Relaxed structures from a DFT study of an O vacancy in amorphous In-Ga-Zn oxide (In:Ga:Zn = 5:1:6)

They can include metastable forms and reference structures, such as a clean host or a free molecule. Learned potentials proposed many of the starting structures, and made any amorphous part.

A periodic cell (Ga6In30O89Zn36, charge +2), relaxed in r2SCAN:
161
Lattice="12.7773 0 0 0 12.7773 0 0 0 12.7773" pbc="T T T"
O 11.621 8.395 0.007
O 12.457 4.107 0.14
O 1.159 6.748 0.056
In 1.742 4.609 0.224
Zn 4.979 8.819 0.195
O 7.606 0.212 0.316
Zn 4.217 12.05 0.336
O 7.556 6.813 0.538
In 0.875 8.864 0.648
Zn 9.014 11.576 0.626
O 4.27 4.045 0.89
In 8.515 5.005 0.977
O 9.081 9.709 1.018
Zn 5.038 2.278 1.16
O 2.517 12.484 1.345
Zn 11.775 12.574 1.38
O 10.511 5.577 1.486
O 9.796 2.309 1.554
O 12.488 10.692 1.647
In 1.931 1.739 1.808
O 6.752 2.27 1.872
In 11.49 3.391 1.852
In 10.909 9.328 1.933
O 5.359 11.896 2.002
Zn 6.825 0.366 2.137
O 5.394 8.701 2.057
O 12.659 1.585 2.186
O 1.868 4.127 2.235
O 10.066 12.203 2.208
In 6.239 6.803 2.39
Ga 3.693 4.607 2.534
O 1.818 9.059 2.455
O 7.342 4.986 2.656
O 3.787 1.783 2.777
O 12.181 7.591 2.809
O 4.22 6.313 2.95
Zn 3.614 8.561 2.921
Zn 5.917 10.303 3.12
Zn 1.027 10.812 3.079
Zn 9.673 1.183 3.173
Ga 11.104 6.157 3.206
In 3.67 12.323 3.311
Zn 7.419 3.104 3.393
O 11.829 4.458 3.633
O 7.989 0.297 3.744
O 10.129 9.576 3.837
Zn 9.018 11.305 3.818
O 4.084 10.356 3.934
Zn 1.007 4.351 4.003
Zn 0.029 1.066 4.108
O 1.508 12.513 4.052
O 9.149 3.495 4.171
O 7.106 7.159 4.248
O 3.689 4.048 4.29
Zn 8.585 8.421 4.31
O 7.418 10.17 4.272
Zn 8.347 5.363 4.441
O 9.819 6.656 4.373
In 0.776 7.989 4.477
Ga 4.464 2.365 4.587
O 4.935 0.491 4.745
O 10.973 1.168 4.726
O 2.925 7.983 4.706
O 0.992 2.605 4.797
O 0.441 10.112 4.841
O 6.271 2.77 5.002
O 1.326 5.894 5.134
In 3.535 6.034 5.157
In 10.739 3.233 5.436
In 6.981 0.744 5.503
In 11.206 9.925 5.646
In 3.701 9.549 5.889
O 9.469 11.249 5.877
O 11.992 8.017 6.022
In 1.111 11.78 6.127
Ga 1.968 2.432 6.312
O 5.16 5.668 6.314
Zn 10.405 6.946 6.278
O 3.769 2.217 6.381
O 7.951 5.242 6.409
In 6.701 7.086 6.352
In 7.472 10.256 6.445
O 3.061 11.402 6.423
Zn 6.369 4.047 6.471
O 8.494 8.331 6.458
Zn 4.314 0.033 6.553
O 11.14 4.954 6.588
O 5.517 8.868 6.678
In 10.331 0.18 6.758
O 8.47 1.391 6.755
Zn 0.286 5.451 6.765
O 6.304 11.978 6.818
O 11.99 11.45 6.999
O 1.239 0.944 7.187
O 10.96 2.171 7.321
O 1.307 3.785 7.4
O 2.657 8.38 7.405
Zn 9.358 4.991 7.742
O 6.118 3.434 8.326
O 9.967 6.81 8.261
Zn 4.574 2.322 8.391
In 12.638 2.51 8.392
O 4.319 0.364 8.503
O 0.729 6.228 8.532
O 7.867 10.116 8.545
In 4.451 8.018 8.557
Zn 5.651 11.68 8.65
In 8.636 1.854 8.747
O 6.529 7.088 8.657
Ga 1.412 7.968 8.692
Zn 12.543 10.527 8.747
In 8.431 8.119 8.845
O 9.775 0.101 8.924
Zn 5.561 5.24 8.897
O 3.793 5.942 8.874
O 1.587 11.065 8.875
In 2.199 0.298 9.046
O 9.033 3.839 9.248
Zn 11.668 6.719 9.249
In 2.149 4.608 9.292
O 12.519 8.58 9.321
O 4.672 10.055 9.29
O 3.013 2.544 9.571
O 0.244 0.987 9.791
O 0.237 3.778 10.013
In 8.951 11.129 9.992
O 2.659 8.245 10.088
O 11.168 10.823 10.056
O 6.769 11.886 10.381
In 2.834 10.366 10.484
In 11.322 0.05 10.605
Zn 7.484 3.823 10.59
O 7.585 1.825 10.678
Zn 10.398 4.105 10.727
O 9.29 8.912 10.676
Zn 5.884 10.199 10.817
O 6.12 5.09 10.885
O 10.967 5.915 10.869
Zn 11.289 9.114 10.967
O 10.767 2.189 11.135
O 2.706 12.571 11.079
Zn 3.343 1.683 11.307
O 2.762 5.043 11.293
Zn 2.746 7.03 11.522
Ga 6.577 0.508 11.56
In 0.113 2.344 11.566
Zn 6.381 6.844 11.631
O 6.625 8.728 11.686
O 9.595 12.345 11.696
O 1.321 10.175 11.946
Zn 4.586 4.989 12.03
O 8.797 3.877 12.107
O 4.341 10.417 12.115
O 4.958 1.084 12.304
O 12.511 0.327 12.435
In 9.106 1.718 12.434
O 4.479 6.991 12.438
Zn 8.405 8.563 12.454
Zn 1.361 12.025 12.491
O 1.991 2.443 12.585
In 11.825 6.265 12.673

A periodic cell (Ga6In30O89Zn36, charge +2), relaxed in HSE06:
161
Lattice="12.7773 0 0 0 12.7773 0 0 0 12.7773" pbc="T T T"
O 11.627 8.394 0.006
O 12.452 4.105 0.135
O 1.144 6.743 0.051
In 1.72 4.61 0.218
Zn 4.995 8.816 0.201
O 7.626 0.241 0.317
Zn 4.234 12.043 0.346
O 7.551 6.818 0.555
In 0.867 8.857 0.64
Zn 9.034 11.591 0.623
O 4.291 4.037 0.89
In 8.521 5.03 0.974
O 9.113 9.718 0.997
Zn 5.05 2.272 1.153
O 2.528 12.483 1.346
Zn 11.782 12.575 1.385
O 10.508 5.6 1.465
O 9.825 2.304 1.551
O 12.479 10.692 1.651
In 1.945 1.727 1.781
In 11.505 3.384 1.84
O 6.738 2.265 1.911
In 10.914 9.333 1.936
O 5.369 11.899 2.015
O 5.388 8.689 2.069
Zn 6.84 0.368 2.152
O 12.686 1.595 2.181
O 1.879 4.141 2.216
O 10.066 12.214 2.211
In 6.246 6.803 2.411
O 1.814 9.053 2.428
Ga 3.7 4.597 2.522
O 7.369 4.997 2.656
O 3.771 1.775 2.779
O 12.176 7.599 2.819
O 4.236 6.295 2.949
Zn 3.603 8.57 2.921
Zn 5.904 10.294 3.137
Zn 1.034 10.799 3.072
Zn 9.676 1.189 3.184
Ga 11.101 6.158 3.187
In 3.68 12.331 3.309
Zn 7.412 3.124 3.413
O 11.83 4.465 3.593
O 7.994 0.306 3.771
O 10.132 9.58 3.831
Zn 9.018 11.309 3.831
O 4.064 10.364 3.936
Zn 1.005 4.351 3.981
Zn 0.043 1.089 4.102
O 1.507 12.511 4.054
O 9.149 3.488 4.205
O 3.691 4.043 4.274
O 7.111 7.165 4.25
Zn 8.588 8.428 4.334
O 7.416 10.18 4.285
O 9.832 6.654 4.37
Zn 8.36 5.37 4.457
In 0.764 7.984 4.478
Ga 4.461 2.361 4.589
O 4.935 0.494 4.746
O 10.984 1.176 4.733
O 2.904 7.978 4.698
O 0.96 2.631 4.829
O 0.446 10.104 4.831
O 6.262 2.769 5.022
O 1.327 5.889 5.127
In 3.526 6.031 5.122
In 10.742 3.219 5.447
In 6.982 0.758 5.518
In 11.217 9.933 5.626
In 3.679 9.536 5.883
O 9.492 11.245 5.881
O 11.988 8.036 6.008
In 1.111 11.779 6.105
Ga 1.957 2.425 6.321
O 5.133 5.701 6.293
Zn 10.446 6.913 6.266
In 6.677 7.101 6.343
O 3.751 2.212 6.366
O 7.924 5.26 6.412
In 7.471 10.272 6.445
O 3.043 11.38 6.42
Zn 4.305 0.006 6.542
Zn 6.332 4.073 6.479
O 8.45 8.347 6.464
O 11.145 4.937 6.581
O 5.486 8.869 6.671
In 10.338 0.173 6.76
O 8.469 1.358 6.79
Zn 0.306 5.421 6.767
O 6.304 11.983 6.816
O 12.006 11.443 6.98
O 1.244 0.931 7.191
O 10.973 2.157 7.325
O 1.307 3.766 7.422
O 2.647 8.381 7.409
Zn 9.323 5.003 7.745
O 9.956 6.815 8.242
O 6.068 3.469 8.327
Zn 4.55 2.322 8.377
In 12.644 2.49 8.399
O 4.302 0.362 8.488
O 0.728 6.218 8.532
In 4.438 8.027 8.542
O 7.896 10.133 8.532
O 6.52 7.114 8.648
Ga 1.412 7.953 8.697
Zn 12.55 10.523 8.743
Zn 5.641 11.688 8.656
In 8.688 1.841 8.763
In 8.425 8.134 8.81
O 9.806 0.095 8.926
Zn 5.544 5.268 8.925
O 3.772 5.958 8.895
O 1.592 11.061 8.904
In 2.195 0.282 9.046
O 9.031 3.828 9.245
Zn 11.659 6.717 9.237
In 2.147 4.599 9.302
O 12.518 8.571 9.311
O 4.671 10.047 9.298
O 3.01 2.545 9.577
O 0.238 0.977 9.794
O 0.244 3.754 10.01
In 8.97 11.129 9.98
O 2.647 8.251 10.089
O 11.18 10.829 10.06
O 6.774 11.882 10.385
In 2.837 10.357 10.492
In 11.326 0.043 10.62
Zn 7.474 3.809 10.587
O 9.285 8.91 10.647
O 7.604 1.817 10.667
Zn 10.379 4.106 10.74
Zn 5.88 10.198 10.821
O 6.125 5.091 10.899
O 10.979 5.909 10.868
Zn 11.282 9.111 10.956
O 2.706 12.569 11.069
O 10.767 2.186 11.15
Zn 3.345 1.67 11.305
O 2.748 5.035 11.304
Zn 2.747 7.022 11.508
Ga 6.599 0.507 11.557
In 0.113 2.337 11.558
Zn 6.379 6.844 11.656
O 6.629 8.732 11.696
O 9.59 12.342 11.679
Zn 4.576 4.996 12.035
O 1.345 10.167 11.964
O 8.779 3.875 12.124
O 4.344 10.414 12.119
O 4.975 1.076 12.296
O 12.515 0.327 12.433
In 9.114 1.729 12.442
O 4.473 6.994 12.43
Zn 8.41 8.58 12.443
Zn 1.369 12.021 12.482
O 1.981 2.444 12.58
In 11.824 6.271 12.663

A periodic cell (Ga6In30O89Zn36, charge +2), relaxed in r2SCAN:
161
Lattice="12.7773 0 0 0 12.7773 0 0 0 12.7773" pbc="T T T"
O 12.599 4.077 0.138
Zn 5.097 8.765 0.113
In 1.928 4.562 0.191
O 7.671 0.2 0.279
O 7.67 6.795 0.412
Zn 4.279 12.049 0.352
Zn 9.077 11.551 0.602
In 0.981 8.79 0.665
O 4.204 4.093 0.855
In 8.626 5.009 0.868
O 9.187 9.671 0.932
Zn 5.041 2.359 1.144
O 2.591 12.531 1.366
Zn 11.848 12.539 1.413
O 9.878 2.324 1.49
O 10.627 5.52 1.453
O 6.807 2.316 1.729
O 12.582 10.651 1.667
In 11.589 3.374 1.842
In 1.999 1.8 1.871
In 10.997 9.275 1.874
O 5.545 8.758 1.953
O 5.409 11.959 2.018
Zn 6.878 0.42 2.076
O 12.723 1.552 2.176
In 6.393 6.83 2.186
O 10.102 12.22 2.191
O 1.921 4.191 2.256
O 4.341 6.445 2.365
O 1.931 8.954 2.467
Ga 3.72 4.78 2.591
O 7.468 4.991 2.568
O 3.86 1.884 2.807
O 12.294 7.524 2.787
Zn 3.732 8.306 2.823
Zn 5.97 10.308 3.047
Zn 9.685 1.243 3.143
Zn 1.146 10.703 3.094
Ga 11.198 6.107 3.181
Zn 7.391 3.127 3.3
In 3.717 12.339 3.317
O 8.006 0.325 3.704
O 11.901 4.407 3.658
O 10.219 9.562 3.772
O 4.117 10.305 3.821
Zn 9.091 11.327 3.758
Zn 0.094 1.007 4.101
O 9.164 3.382 4.098
Zn 1.111 4.332 4.055
O 7.186 7.193 4.089
O 1.558 12.418 4.07
Zn 8.658 8.438 4.167
O 7.492 10.182 4.202
Zn 8.443 5.319 4.323
O 9.873 6.641 4.288
O 3.783 4.299 4.359
In 0.888 7.861 4.464
O 1.24 2.494 4.634
Ga 4.418 2.51 4.617
O 11.036 1.139 4.703
O 3.071 7.677 4.662
O 4.852 0.561 4.815
O 6.279 2.802 4.928
O 0.585 9.973 4.856
O 1.281 5.814 5.307
In 6.96 0.781 5.44
In 10.709 3.175 5.417
In 11.305 9.859 5.585
In 3.759 9.384 5.67
O 9.548 11.196 5.807
In 3.337 5.937 6.028
O 12.016 7.938 5.984
In 6.783 7.099 6.137
In 1.208 11.668 6.133
Zn 10.38 6.935 6.224
Ga 1.949 2.357 6.301
O 8.046 5.255 6.297
O 3.752 2.452 6.399
Zn 6.52 4.01 6.445
O 8.528 8.302 6.415
In 7.568 10.273 6.367
O 3.14 11.165 6.423
O 11.044 4.912 6.542
O 5.358 5.685 6.465
Zn 4.372 12.586 6.521
O 5.61 8.873 6.585
In 10.359 0.114 6.718
O 8.477 1.335 6.711
O 6.367 11.961 6.748
Zn 0.136 5.355 6.825
O 12.05 11.373 6.954
O 1.3 0.828 7.143
O 10.917 2.11 7.301
O 2.822 8.085 7.287
O 1.1 3.627 7.351
Zn 9.372 4.973 7.717
O 3.471 5.435 8.2
O 9.972 6.804 8.241
Zn 4.558 2.323 8.29
O 6.162 3.376 8.265
O 4.356 0.352 8.391
In 12.569 2.353 8.415
O 0.694 6.147 8.541
In 4.626 8.311 8.473
O 7.92 10.134 8.48
Ga 1.517 7.826 8.623
Zn 5.793 11.785 8.63
In 8.683 1.808 8.703
Zn 5.343 5.181 8.665
Zn 12.621 10.471 8.718
In 8.464 8.142 8.79
O 1.669 11.013 8.843
O 9.832 0.051 8.889
O 6.434 7.217 8.899
In 2.262 0.261 9.035
O 9.069 3.804 9.192
Zn 11.672 6.755 9.246
In 2.03 4.407 9.277
O 12.666 8.54 9.283
O 4.736 10.217 9.293
O 2.991 2.408 9.543
O 0.293 0.893 9.798
O 2.843 8.191 9.929
O 0.161 3.671 10.015
O 11.251 10.767 10.032
In 9.016 11.09 9.969
O 6.846 11.933 10.344
Zn 7.449 3.83 10.462
In 2.885 10.351 10.492
O 7.626 1.828 10.63
O 6.025 5.062 10.641
O 9.361 8.89 10.617
In 11.376 12.758 10.626
Zn 10.437 4.069 10.669
O 11.017 5.885 10.853
Zn 5.942 10.299 10.857
Zn 6.303 6.982 11.003
Zn 11.351 9.086 10.974
O 10.813 2.139 11.119
O 2.747 12.523 11.077
O 2.844 5.018 11.166
Zn 3.383 1.634 11.31
Zn 2.762 7 11.418
Ga 6.623 0.541 11.542
In 0.149 2.281 11.61
O 6.712 8.766 11.587
O 9.634 12.291 11.661
O 8.802 3.868 11.995
O 1.412 10.118 11.967
Zn 4.71 5.061 12.051
O 4.58 7.057 12.106
O 4.399 10.418 12.12
O 5.005 1.087 12.297
O 12.565 0.261 12.445
In 9.136 1.732 12.395
Zn 8.452 8.479 12.405
Zn 1.437 11.985 12.535
O 2.047 2.399 12.591
In 11.949 6.191 12.63
O 1.281 6.709 12.766
O 11.734 8.333 12.759

A periodic cell (Ga6In30O89Zn36, charge +2), relaxed in HSE06:
161
Lattice="12.7773 0 0 0 12.7773 0 0 0 12.7773" pbc="T T T"
O 12.604 4.074 0.135
Zn 5.116 8.761 0.121
In 1.924 4.554 0.186
O 7.699 0.244 0.277
Zn 4.294 12.041 0.356
O 7.708 6.829 0.488
Zn 9.101 11.571 0.595
In 0.979 8.782 0.656
O 4.204 4.088 0.844
In 8.64 5.04 0.881
O 9.225 9.689 0.91
Zn 5.042 2.357 1.135
O 10.642 5.533 1.44
O 2.6 12.527 1.362
Zn 11.856 12.539 1.419
O 9.903 2.336 1.499
O 12.58 10.652 1.671
In 2.006 1.782 1.839
O 6.785 2.313 1.767
In 11.609 3.377 1.835
In 11.005 9.286 1.876
O 5.528 8.742 1.97
O 5.42 11.962 2.022
Zn 6.89 0.423 2.086
O 12.745 1.562 2.169
O 1.93 4.2 2.242
In 6.407 6.831 2.213
O 10.104 12.234 2.194
O 4.37 6.42 2.378
O 1.941 8.951 2.431
Ga 3.728 4.764 2.584
O 7.492 4.994 2.578
O 3.837 1.871 2.807
O 12.297 7.53 2.806
Zn 3.717 8.268 2.811
Zn 5.953 10.299 3.058
Zn 1.166 10.688 3.082
Zn 9.689 1.25 3.154
Ga 11.202 6.109 3.171
Zn 7.387 3.141 3.319
In 3.731 12.353 3.309
O 11.907 4.414 3.632
O 8.009 0.335 3.726
O 10.226 9.566 3.766
O 4.104 10.332 3.827
Zn 9.09 11.332 3.763
Zn 1.119 4.334 4.043
Zn 0.103 1.023 4.092
O 9.16 3.378 4.139
O 7.193 7.198 4.099
O 1.56 12.416 4.066
Zn 8.663 8.446 4.186
O 7.493 10.189 4.208
O 3.786 4.285 4.348
Zn 8.457 5.322 4.343
O 9.886 6.639 4.288
In 0.867 7.858 4.48
Ga 4.412 2.502 4.618
O 11.045 1.148 4.711
O 1.205 2.512 4.666
O 3.035 7.686 4.661
O 4.856 0.56 4.814
O 0.587 9.969 4.841
O 6.271 2.797 4.947
O 1.28 5.81 5.316
In 10.715 3.163 5.425
In 6.961 0.79 5.454
In 3.743 9.383 5.646
In 11.315 9.874 5.565
O 9.564 11.197 5.809
In 3.316 5.954 6.045
O 12.007 7.963 5.977
In 6.764 7.114 6.127
In 1.206 11.671 6.105
Zn 10.404 6.922 6.218
Ga 1.935 2.345 6.311
O 8.018 5.274 6.307
O 3.73 2.438 6.384
Zn 6.488 4.033 6.447
O 8.492 8.317 6.423
In 7.574 10.29 6.362
O 3.115 11.137 6.43
O 11.04 4.896 6.539
O 5.33 5.726 6.474
Zn 4.367 12.547 6.505
O 5.586 8.883 6.56
In 10.357 0.108 6.723
O 8.468 1.3 6.75
O 6.366 11.961 6.744
Zn 0.144 5.318 6.835
O 12.065 11.367 6.935
O 1.303 0.807 7.146
O 10.923 2.096 7.302
O 2.831 8.058 7.288
O 1.08 3.596 7.372
Zn 9.354 4.984 7.714
O 3.433 5.382 8.181
O 9.962 6.814 8.229
Zn 4.532 2.309 8.267
O 6.121 3.387 8.257
O 4.339 0.341 8.371
In 12.566 2.322 8.422
In 4.626 8.356 8.442
O 0.69 6.135 8.544
O 7.955 10.155 8.464
Ga 1.523 7.805 8.628
Zn 5.79 11.805 8.637
In 8.722 1.799 8.72
Zn 5.296 5.162 8.665
Zn 12.632 10.463 8.716
In 8.467 8.164 8.764
O 9.86 0.051 8.893
O 6.425 7.279 8.893
O 1.678 11.007 8.875
In 2.259 0.243 9.035
O 9.068 3.798 9.189
Zn 11.668 6.757 9.237
In 2.015 4.378 9.285
O 12.675 8.529 9.271
O 4.741 10.224 9.302
O 2.979 2.389 9.544
O 0.281 0.878 9.803
O 2.848 8.189 9.919
O 0.158 3.64 10.012
O 11.267 10.772 10.036
In 9.038 11.089 9.957
O 6.85 11.937 10.348
Zn 7.441 3.832 10.453
In 2.893 10.344 10.501
O 7.643 1.835 10.623
O 6.02 5.076 10.627
O 9.354 8.894 10.596
In 11.376 12.752 10.643
Zn 10.417 4.075 10.681
O 11.034 5.882 10.856
Zn 6.25 7.017 10.94
Zn 5.948 10.303 10.862
Zn 11.338 9.091 10.979
O 10.807 2.141 11.145
O 2.748 12.515 11.071
O 2.828 5.011 11.166
Zn 3.383 1.615 11.307
Zn 2.759 6.992 11.406
Ga 6.648 0.549 11.54
In 0.144 2.274 11.607
O 6.713 8.765 11.597
O 9.628 12.28 11.639
O 8.781 3.885 12.018
Zn 4.705 5.074 12.045
O 1.436 10.104 11.978
O 4.573 7.061 12.097
O 4.408 10.413 12.12
O 5.022 1.082 12.285
O 12.567 0.261 12.444
In 9.138 1.765 12.413
Zn 8.452 8.488 12.41
Zn 1.441 11.977 12.523
O 2.038 2.396 12.583
In 11.958 6.192 12.624
O 1.275 6.704 12.761
O 11.744 8.329 12.766

A periodic cell (Ga6In30O89Zn36, charge +2), relaxed in r2SCAN:
161
Lattice="12.7773 0 0 0 12.7773 0 0 0 12.7773" pbc="T T T"
O 12.57 4.066 0.139
Zn 5.075 8.766 0.125
In 1.907 4.546 0.203
O 7.676 0.209 0.286
O 7.608 6.782 0.344
Zn 4.262 12.052 0.36
Zn 9.073 11.558 0.62
In 0.964 8.778 0.678
In 8.607 5.024 0.82
O 4.209 4.083 0.87
O 9.174 9.672 0.941
Zn 5.026 2.343 1.148
O 10.579 5.583 1.407
O 2.579 12.533 1.388
O 9.898 2.293 1.471
Zn 11.85 12.552 1.451
O 6.792 2.31 1.737
O 12.582 10.663 1.678
In 1.976 1.803 1.925
In 11.565 3.391 1.868
In 10.992 9.296 1.874
O 5.539 8.757 1.962
O 5.408 11.957 2.02
Zn 6.878 0.418 2.09
O 12.694 1.55 2.223
In 6.372 6.823 2.167
O 10.1 12.214 2.212
O 1.933 4.168 2.263
O 4.328 6.44 2.379
O 7.476 5.003 2.54
O 1.934 8.959 2.468
Ga 3.72 4.768 2.603
O 3.862 1.865 2.821
O 12.28 7.595 2.762
Zn 3.728 8.306 2.832
Zn 9.697 1.244 3.144
Ga 11.196 6.155 3.128
Zn 5.963 10.309 3.053
Zn 1.147 10.708 3.105
Zn 7.374 3.149 3.288
In 3.721 12.344 3.332
O 11.971 4.525 3.544
O 8.018 0.332 3.718
O 10.211 9.576 3.777
O 4.111 10.307 3.83
Zn 9.086 11.332 3.784
O 9.185 3.371 4.027
Zn 1.082 4.33 4.055
O 7.185 7.198 4.061
O 1.536 12.427 4.088
Zn 0.05 1.052 4.161
Zn 8.653 8.448 4.168
O 7.48 10.191 4.218
Zn 8.457 5.332 4.286
O 9.874 6.659 4.266
O 3.802 4.292 4.372
In 0.886 7.847 4.457
O 1.296 2.482 4.602
Ga 4.429 2.501 4.617
O 3.062 7.679 4.669
O 4.899 0.555 4.814
O 11.001 1.099 4.808
O 6.288 2.825 4.934
O 0.598 9.957 4.872
O 1.27 5.804 5.323
In 7.006 0.83 5.457
In 11.312 9.824 5.58
In 10.291 2.98 5.692
In 3.745 9.39 5.681
O 9.542 11.163 5.837
In 3.315 5.942 6.042
O 12.008 7.9 5.967
In 6.763 7.109 6.098
In 1.226 11.663 6.133
Zn 10.384 6.878 6.197
Ga 1.963 2.345 6.286
O 8.036 5.238 6.26
O 3.766 2.409 6.402
O 8.499 8.296 6.413
In 7.548 10.275 6.382
O 3.169 11.194 6.427
Zn 6.476 4.033 6.462
O 10.972 4.804 6.55
O 5.34 5.715 6.467
Zn 4.409 12.619 6.531
O 8.587 1.557 6.628
O 5.605 8.893 6.59
In 10.421 0.016 6.769
Zn 0.075 5.274 6.791
O 6.454 12.044 6.796
O 12.073 11.327 6.963
O 1.296 0.827 7.155
O 1.113 3.61 7.342
O 2.83 8.081 7.293
O 10.908 1.999 7.503
Zn 9.314 5.015 7.739
O 3.465 5.444 8.216
O 9.968 6.815 8.217
Zn 4.551 2.334 8.315
O 6.125 3.422 8.287
O 4.371 0.355 8.409
In 12.649 2.316 8.441
O 0.675 6.118 8.5
In 4.631 8.313 8.488
O 7.867 10.111 8.498
Ga 1.521 7.786 8.618
In 8.82 1.798 8.725
Zn 5.339 5.228 8.703
Zn 12.64 10.437 8.733
Zn 5.804 11.788 8.652
In 8.435 8.126 8.78
O 1.68 10.998 8.842
O 6.416 7.197 8.931
O 9.764 12.727 8.866
In 2.284 0.237 9.05
O 9.046 3.817 9.189
Zn 11.672 6.739 9.22
In 2.029 4.411 9.285
O 12.675 8.512 9.282
O 4.719 10.224 9.299
O 2.976 2.396 9.555
O 0.308 0.846 9.832
O 2.835 8.171 9.935
O 0.184 3.651 10.032
O 11.246 10.74 10.021
In 8.983 11.045 9.996
Zn 7.409 3.788 10.426
O 6.84 11.915 10.373
In 2.866 10.33 10.509
O 7.64 1.802 10.607
O 9.347 8.87 10.611
In 11.385 12.714 10.646
Zn 10.421 4.064 10.661
O 6.024 5.053 10.676
O 11.014 5.875 10.827
Zn 5.907 10.299 10.872
Zn 11.346 9.066 10.97
O 10.792 2.109 11.059
Zn 6.335 6.958 11.09
O 2.746 12.509 11.099
O 2.835 5.007 11.183
Zn 3.357 1.629 11.334
Zn 2.759 6.99 11.436
Ga 6.625 0.541 11.547
In 0.129 2.268 11.63
O 6.696 8.781 11.601
O 9.632 12.265 11.662
O 8.796 3.851 11.975
O 1.387 10.114 11.977
Zn 4.698 5.049 12.069
O 4.569 7.049 12.135
O 4.368 10.41 12.137
O 5.003 1.084 12.296
In 9.139 1.725 12.382
Zn 8.438 8.496 12.407
O 12.548 0.26 12.468
O 2.027 2.382 12.624
In 11.936 6.188 12.608
Zn 1.427 11.98 12.56
O 11.723 8.334 12.75
O 1.265 6.698 12.773

A periodic cell (Ga6In30O89Zn36, charge +2), relaxed in HSE06:
161
Lattice="12.7773 0 0 0 12.7773 0 0 0 12.7773" pbc="T T T"
O 12.578 4.065 0.13
Zn 5.097 8.763 0.132
In 1.904 4.539 0.195
O 7.704 0.247 0.284
O 7.639 6.817 0.419
Zn 4.277 12.044 0.363
Zn 9.101 11.576 0.615
In 0.962 8.771 0.669
In 8.622 5.061 0.834
O 4.215 4.077 0.858
O 9.214 9.687 0.921
Zn 5.03 2.338 1.139
O 10.594 5.603 1.387
O 2.589 12.533 1.384
O 9.925 2.308 1.482
Zn 11.859 12.555 1.459
O 12.578 10.665 1.683
O 6.776 2.305 1.77
In 1.984 1.792 1.897
In 11.592 3.392 1.854
In 11.002 9.304 1.879
O 5.521 8.743 1.979
O 5.418 11.959 2.023
Zn 6.891 0.419 2.099
O 12.716 1.56 2.219
O 1.947 4.169 2.243
In 6.387 6.826 2.193
O 10.101 12.232 2.218
O 4.357 6.416 2.388
O 1.941 8.956 2.434
Ga 3.731 4.751 2.592
O 7.502 5.006 2.552
O 3.844 1.853 2.821
O 12.279 7.609 2.779
Zn 3.711 8.268 2.819
Ga 11.201 6.162 3.11
Zn 5.947 10.3 3.065
Zn 1.163 10.692 3.095
Zn 9.697 1.259 3.159
Zn 7.368 3.162 3.303
In 3.733 12.357 3.321
O 11.992 4.542 3.501
O 8.02 0.34 3.74
O 10.217 9.582 3.776
O 4.096 10.335 3.837
Zn 9.088 11.339 3.793
Zn 1.096 4.332 4.041
O 9.178 3.358 4.068
O 7.193 7.205 4.069
O 1.536 12.423 4.084
Zn 0.054 1.068 4.157
Zn 8.659 8.457 4.189
O 7.48 10.199 4.226
Zn 8.475 5.33 4.306
O 9.889 6.653 4.263
O 3.805 4.278 4.356
In 0.865 7.844 4.474
O 1.277 2.495 4.626
Ga 4.42 2.494 4.617
O 3.026 7.688 4.668
O 4.897 0.553 4.815
O 11.007 1.1 4.827
O 6.276 2.817 4.948
O 0.597 9.951 4.86
O 1.268 5.799 5.331
In 7.005 0.84 5.468
In 11.32 9.835 5.565
In 10.278 2.953 5.718
In 3.728 9.389 5.658
O 9.557 11.161 5.845
O 11.999 7.92 5.961
In 3.292 5.962 6.061
In 6.742 7.123 6.086
In 1.223 11.666 6.106
Zn 10.411 6.851 6.189
Ga 1.95 2.333 6.296
O 8.008 5.258 6.269
O 3.747 2.401 6.39
O 8.458 8.31 6.423
In 7.551 10.291 6.378
O 3.143 11.164 6.437
Zn 6.445 4.055 6.457
O 5.311 5.752 6.468
Zn 4.4 12.58 6.515
O 10.96 4.782 6.552
O 5.579 8.902 6.568
O 8.583 1.547 6.654
In 10.428 0.004 6.78
Zn 0.08 5.235 6.8
O 6.454 12.047 6.789
O 12.086 11.321 6.947
O 1.299 0.807 7.159
O 2.835 8.053 7.292
O 1.094 3.579 7.36
O 10.915 1.98 7.513
Zn 9.293 5.023 7.74
O 3.434 5.397 8.2
O 9.953 6.822 8.205
Zn 4.528 2.321 8.292
O 6.092 3.429 8.275
O 4.354 0.344 8.389
In 12.649 2.287 8.452
O 0.671 6.105 8.501
In 4.625 8.352 8.457
O 7.892 10.128 8.485
Ga 1.523 7.767 8.62
In 8.841 1.792 8.738
Zn 5.302 5.213 8.702
Zn 12.653 10.431 8.735
Zn 5.8 11.805 8.659
In 8.435 8.146 8.753
O 6.4 7.246 8.923
O 1.69 10.992 8.876
O 9.774 12.727 8.865
In 2.282 0.221 9.05
O 9.045 3.809 9.189
Zn 11.665 6.742 9.21
In 2.019 4.384 9.292
O 12.681 8.502 9.267
O 4.724 10.226 9.306
O 2.967 2.377 9.553
O 0.294 0.829 9.837
O 2.837 8.169 9.923
O 0.189 3.62 10.031
O 11.261 10.748 10.025
In 9 11.045 9.983
Zn 7.406 3.794 10.425
O 6.843 11.921 10.375
In 2.875 10.323 10.518
O 7.656 1.811 10.606
O 9.338 8.876 10.589
Zn 10.402 4.069 10.676
O 6.023 5.068 10.664
In 11.383 12.709 10.667
O 11.032 5.87 10.827
Zn 5.914 10.303 10.875
Zn 6.279 6.997 11.017
Zn 11.33 9.074 10.975
O 10.789 2.11 11.091
O 2.747 12.502 11.093
O 2.822 5.001 11.182
Zn 3.36 1.612 11.331
Zn 2.755 6.984 11.424
Ga 6.65 0.548 11.546
In 0.127 2.259 11.627
O 6.7 8.781 11.609
O 9.626 12.252 11.642
O 8.779 3.869 12.002
O 1.413 10.101 11.989
Zn 4.696 5.065 12.064
O 4.563 7.056 12.123
O 4.379 10.406 12.136
O 5.02 1.078 12.285
In 9.141 1.759 12.404
Zn 8.438 8.502 12.413
O 12.552 0.26 12.469
O 2.021 2.379 12.616
In 11.947 6.192 12.597
Zn 1.433 11.973 12.55
O 1.26 6.694 12.768
O 11.735 8.332 12.752
